Relaxed crystal structures

TaNb2Mn3C (Fdd2), relaxed in r2SCAN:
{"group": "Fdd2", "cell": {"a": 11.675, "b": 11.677, "c": 11.671}, "sites": [["Ta", "16b", 0.0635, 0.249, 0], ["Nb", "8a", 0, 0, 0.5493], ["Nb", "8a", 0, 0, 0.9295], ["Nb", "16b", 0.0011, 0.3131, 0.2501], ["Mn", "16b", 0.0795, 0.0795, 0.1752], ["Mn", "16b", 0.0841, 0.4162, 0.8342], ["Mn", "16b", 0.1192, 0.3808, 0.6186], ["C", "16b", 0.1232, 0.3768, 0.1237]]}

Ta5NbMn6C2 (I41md), relaxed in r2SCAN:
{"group": "I4_1md", "cell": {"a": 8.223, "c": 11.622}, "sites": [["Ta", "4a", 0, 0, 0], ["Nb", "4a", 0, 0, 0.3808], ["Ta", "16c", 0.1878, 0.1866, 0.2004], ["Mn", "8b", 0, 0.1587, 0.6259], ["Mn", "8b", 0, 0.2606, 0.8201], ["Mn", "8b", 0, 0.3325, 0.0347], ["C", "8b", 0, 0.2542, 0.3244]]}

Ta3Mn3C (P4mm), relaxed in r2SCAN:
{"group": "P4mm", "cell": {"a": 3.157, "c": 10.037}, "sites": [["Ta", "1a", 0, 0, 0], ["Ta", "1a", 0, 0, 0.4218], ["Ta", "1b", 0.5, 0.5, 0.2102], ["Mn", "1a", 0, 0, 0.7202], ["Mn", "1b", 0.5, 0.5, 0.5811], ["Mn", "1b", 0.5, 0.5, 0.8757], ["C", "1a", 0, 0, 0.2137]]}

Ta3Mn3C (P-31m), relaxed in r2SCAN:
{"group": "P-31m", "cell": {"a": 5.212, "c": 9.221}, "sites": [["Ta", "6k", 0.3367, 0, 0.1395], ["Mn", "6k", 0.6658, 0, 0.3821], ["C", "2c", "1/3", "2/3", 0]]}
